Relaxed structures: I41/amd Sn(110) on P6/mmm YGa2(0001)

9 cells of Sn(110) on 8 of YGa2(0001), with [1-10] along [11-20]; the film is strained by +0.9% and +0.6% in the plane and −0.4% along its normal. The learned potential PET-MAD placed the film on the substrate, for up to three pairs of terminations. DFT then relaxed up to 6 Å on each side of the interface, with the rest of the substrate held and the rest of the film rigid, and the same atoms of each slab alone.

The interface (Ga48Sn54Y24), relaxed in r2SCAN+rVV10:
126
Lattice="-8.3276 0 0 4.1638 -14.4238 0 0 0 35.84" pbc="T T F"
Ga -2.086 -13.226 6.659
Ga 2.077 -13.226 6.659
Ga -4.168 -12.025 6.665
Ga -0.004 -12.025 6.665
Ga -4.168 -9.62 6.659
Ga -0.005 -9.62 6.659
Ga -2.086 -8.419 6.665
Ga 2.078 -8.419 6.665
Ga -6.25 -6.014 6.659
Ga -2.087 -6.014 6.659
Ga -4.168 -4.813 6.665
Ga -0.004 -4.813 6.665
Ga -4.168 -2.408 6.659
Ga -0.005 -2.408 6.659
Ga -6.25 -1.207 6.665
Ga -2.086 -1.207 6.665
Y -2.082 -10.821 8.478
Y 2.082 -10.821 8.478
Y -4.164 -7.215 8.478
Y 0 -7.215 8.478
Y -6.246 -3.609 8.478
Y -2.082 -3.609 8.478
Y -4.164 -0.003 8.478
Y 0 -0.003 8.478
Ga -2.083 -13.223 10.514
Ga 2.081 -13.223 10.514
Ga -4.165 -12.021 10.529
Ga -0.001 -12.021 10.529
Ga -4.165 -9.617 10.514
Ga -0.001 -9.617 10.514
Ga -2.083 -8.415 10.529
Ga 2.081 -8.415 10.529
Ga -6.247 -6.011 10.514
Ga -2.083 -6.011 10.514
Ga -4.165 -4.81 10.529
Ga -0.001 -4.81 10.529
Ga -4.165 -2.405 10.514
Ga -0.001 -2.405 10.514
Ga -6.247 -1.204 10.529
Ga -2.083 -1.204 10.529
Y 0.001 -14.421 12.543
Y -2.086 -10.841 12.535
Y 2.078 -10.839 12.543
Y -4.168 -7.223 12.51
Y -0.004 -7.222 12.52
Y -6.247 -3.587 12.531
Y -2.076 -3.589 12.531
Y -0.003 -0.003 12.545
Ga -4.186 -9.625 14.461
Ga -0.005 -9.631 14.478
Ga -6.26 -6.027 14.462
Ga -2.072 -6.027 14.494
Ga -2.091 -13.233 14.555
Ga 2.076 -13.233 14.565
Ga -4.163 -4.807 14.576
Ga -6.25 -1.199 14.615
Ga -2.072 -1.202 14.613
Ga -2.079 -8.424 14.68
Ga 0.008 -4.828 14.669
Ga -4.162 -2.389 14.686
Ga 0.005 -2.409 14.658
Ga -4.186 -12.033 14.781
Ga 0.01 -12.038 14.763
Ga 2.049 -8.425 14.755
Y -2.099 -10.822 16.508
Y -4.195 -7.156 16.467
Y -6.171 -3.679 16.567
Y -2.106 -3.675 16.551
Y 2.088 -10.773 16.674
Y -0.032 -7.21 16.745
Y -4.181 -0.017 16.712
Y -0.017 -0.031 16.718
Sn -3.103 -8.91 18.707
Sn 0.102 -4.152 18.729
Sn -2.029 -12.847 18.845
Sn -0.204 -9.837 18.782
Sn -6.111 -6.394 18.841
Sn -2.411 -5.951 18.762
Sn -6.306 -1.478 18.835
Sn 2.039 -13.033 18.892
Sn -2.213 -1.598 18.886
Sn -0.166 -7.206 20.443
Sn -4.317 -2.448 20.838
Sn -0.13 -0.948 20.831
Sn -0.031 -13.714 20.882
Sn -4.163 -12.285 20.854
Sn -4.278 -5.508 20.937
Sn -4.215 -9.272 21.274
Sn 0.075 -10.628 21.489
Sn 0.078 -4.019 21.563
Sn 1.772 -8.392 22.904
Sn -2.253 -6.809 23.006
Sn -2.296 -3.527 23.117
Sn -6.372 -1.904 23.112
Sn -2.254 -13.205 23.154
Sn 2.1 -11.896 23.218
Sn -2.192 -9.982 23.17
Sn -6.303 -5.411 23.209
Sn -2.2 -0.473 23.174
Sn 4.032 -14.045 25.185
Sn -0.131 -12.443 25.185
Sn -4.295 -10.84 25.185
Sn -0.131 -9.237 25.185
Sn -4.295 -7.635 25.185
Sn -0.131 -6.032 25.185
Sn -4.295 -4.429 25.185
Sn -0.131 -2.827 25.185
Sn -4.295 -1.224 25.185
Sn 1.952 -13.253 27.302
Sn -2.212 -11.651 27.302
Sn 1.952 -10.048 27.302
Sn -2.212 -8.445 27.302
Sn 1.952 -6.843 27.302
Sn -2.212 -5.24 27.302
Sn -6.376 -3.637 27.302
Sn -2.212 -2.035 27.302
Sn -6.376 -0.432 27.302
Sn -0.131 -14.048 29.27
Sn -4.295 -12.445 29.27
Sn -0.131 -10.842 29.27
Sn -4.295 -9.24 29.27
Sn -0.131 -7.637 29.27
Sn -4.295 -6.034 29.27
Sn -0.131 -4.432 29.27
Sn -4.295 -2.829 29.27
Sn -0.131 -1.226 29.27

The strained slab of I41/amd Sn(110) alone (Sn54), relaxed in r2SCAN+rVV10:
54
Lattice="-8.3276 0 0 4.1638 -14.4238 0 0 0 24" pbc="T T F"
Sn -2.719 -14.023 6.853
Sn 1.445 -12.42 6.854
Sn -2.719 -10.818 6.853
Sn 1.445 -9.215 6.854
Sn -2.719 -7.612 6.854
Sn 1.445 -6.01 6.854
Sn -2.719 -4.407 6.853
Sn -6.883 -2.804 6.854
Sn -2.719 -1.202 6.854
Sn -0.43 -13.961 8.758
Sn -4.593 -12.358 8.758
Sn -0.43 -10.756 8.758
Sn -4.593 -9.153 8.757
Sn -0.429 -7.55 8.758
Sn -4.593 -5.948 8.758
Sn -0.43 -4.345 8.758
Sn -4.593 -2.743 8.758
Sn -0.43 -1.14 8.758
Sn 1.663 -14.255 10.995
Sn -2.501 -12.653 10.995
Sn 1.663 -11.05 10.995
Sn -2.501 -9.447 10.995
Sn 1.663 -7.844 10.995
Sn -2.501 -6.242 10.995
Sn -6.665 -4.639 10.995
Sn -2.501 -3.037 10.995
Sn -6.665 -1.434 10.995
Sn 3.91 -13.907 13.003
Sn -0.254 -12.304 13.003
Sn -4.418 -10.701 13.003
Sn -0.254 -9.099 13.003
Sn -4.418 -7.496 13.003
Sn -0.254 -5.893 13.003
Sn -4.418 -4.291 13.003
Sn -0.254 -2.688 13.003
Sn -4.418 -1.086 13.003
Sn 1.829 -13.115 15.119
Sn -2.335 -11.512 15.119
Sn 1.829 -9.91 15.119
Sn -2.335 -8.307 15.119
Sn 1.829 -6.704 15.119
Sn -2.335 -5.102 15.119
Sn -6.498 -3.499 15.119
Sn -2.335 -1.896 15.119
Sn -6.498 -0.294 15.119
Sn -0.253 -13.909 17.087
Sn -4.417 -12.306 17.087
Sn -0.253 -10.704 17.087
Sn -4.417 -9.101 17.087
Sn -0.253 -7.499 17.087
Sn -4.417 -5.896 17.087
Sn -0.253 -4.293 17.087
Sn -4.417 -2.691 17.087
Sn -0.253 -1.088 17.087

The interface (Ga48Sn54Y24), relaxed in r2SCAN+rVV10:
126
Lattice="-8.3276 0 0 4.1638 -14.4238 0 0 0 35.84" pbc="T T F"
Y -2.09 -10.821 6.628
Y 2.074 -10.821 6.628
Y -4.172 -7.215 6.628
Y -0.008 -7.215 6.628
Y -6.254 -3.609 6.628
Y -2.09 -3.609 6.628
Y -4.172 -0.003 6.628
Y -0.008 -0.003 6.628
Ga -2.085 -13.224 8.524
Ga 2.079 -13.224 8.524
Ga -4.166 -12.023 8.53
Ga -0.002 -12.023 8.53
Ga -4.167 -9.618 8.524
Ga -0.003 -9.618 8.524
Ga -2.084 -8.417 8.53
Ga 2.08 -8.417 8.53
Ga -6.248 -6.012 8.524
Ga -2.085 -6.012 8.524
Ga -4.166 -4.811 8.53
Ga -0.002 -4.811 8.53
Ga -4.167 -2.406 8.524
Ga -0.003 -2.406 8.524
Ga -6.248 -1.205 8.53
Ga -2.084 -1.205 8.53
Y -2.083 -10.821 10.582
Y 2.081 -10.821 10.582
Y -4.164 -7.215 10.582
Y -0.001 -7.215 10.582
Y -6.246 -3.609 10.582
Y -2.083 -3.609 10.582
Y -4.165 -0.003 10.582
Y -0.001 -0.003 10.582
Ga -2.093 -13.231 12.51
Ga 2.071 -13.226 12.52
Ga -4.167 -9.625 12.511
Ga -0.007 -9.617 12.531
Ga -6.251 -6.019 12.537
Ga -2.091 -6.014 12.531
Ga -4.17 -2.406 12.549
Ga -0.005 -2.409 12.535
Ga -4.168 -12.031 12.731
Ga -0.016 -12.029 12.688
Ga -2.091 -8.415 12.687
Ga 2.084 -8.418 12.703
Ga -4.169 -4.815 12.665
Ga -0.006 -4.817 12.69
Ga -6.249 -1.204 12.702
Ga -2.089 -1.201 12.681
Y 2.029 -10.817 14.616
Y -0.017 -7.235 14.645
Y -6.265 -3.609 14.641
Y -2.096 -3.575 14.638
Y -0.008 -14.419 14.672
Y -2.074 -10.778 14.659
Y -4.153 -7.232 14.671
Y -0.008 -0.057 14.665
Ga -4.211 -12.029 16.289
Ga -0.018 -12.016 16.513
Ga 2.059 -8.435 16.48
Ga -4.196 -4.801 16.462
Ga -0.01 -4.825 16.488
Ga -2.11 -1.199 16.548
Ga 2.067 -13.225 16.648
Ga -0.031 -9.607 16.623
Ga -2.118 -8.409 16.618
Ga -6.253 -6.033 16.556
Ga -2.102 -5.996 16.598
Ga -4.192 -2.415 16.645
Ga -0.038 -2.423 16.632
Ga -6.276 -1.193 16.576
Ga -2.122 -13.19 16.677
Ga -4.205 -9.653 16.68
Sn -2.917 -11.016 18.9
Sn -2.876 -4.63 19.04
Sn -7.012 -2.917 19.048
Sn 1.408 -9.426 19.084
Sn 1.579 -12.404 19.185
Sn 1.593 -6.027 19.201
Sn -2.623 -1.603 19.197
Sn -2.531 -14.22 19.259
Sn -2.51 -7.737 19.272
Sn -0.813 -9.843 21.039
Sn -4.896 -8.242 21.032
Sn -0.584 -12.997 21.13
Sn -0.598 -6.489 21.144
Sn -4.912 -1.863 21.099
Sn -0.733 -0.124 21.058
Sn -4.822 -5.013 21.247
Sn -0.75 -3.393 21.176
Sn -4.792 -11.382 21.252
Sn 1.281 -14.11 23.218
Sn -2.82 -12.5 23.223
Sn 1.312 -10.785 23.197
Sn -2.849 -9.226 23.199
Sn 1.299 -7.698 23.198
Sn -2.85 -6.119 23.228
Sn -7.001 -4.373 23.249
Sn -2.843 -2.803 23.231
Sn -7.059 -1.224 23.172
Sn 3.361 -13.178 25.252
Sn -0.803 -11.575 25.252
Sn -4.967 -9.972 25.252
Sn -0.803 -8.37 25.252
Sn -4.967 -6.767 25.252
Sn -0.803 -5.165 25.252
Sn -4.967 -3.562 25.252
Sn -0.803 -1.959 25.252
Sn -4.967 -0.356 25.252
Sn -2.883 -13.989 27.368
Sn 1.28 -12.386 27.368
Sn -2.883 -10.783 27.368
Sn 1.28 -9.181 27.368
Sn -2.883 -7.578 27.368
Sn 1.28 -5.975 27.368
Sn -2.883 -4.373 27.368
Sn -7.047 -2.77 27.368
Sn -2.883 -1.167 27.368
Sn -0.802 -13.18 29.336
Sn -4.966 -11.577 29.336
Sn -0.802 -9.975 29.336
Sn -4.966 -8.372 29.336
Sn -0.802 -6.769 29.336
Sn -4.966 -5.167 29.336
Sn -0.802 -3.564 29.336
Sn -4.966 -1.962 29.336
Sn -0.802 -0.359 29.336
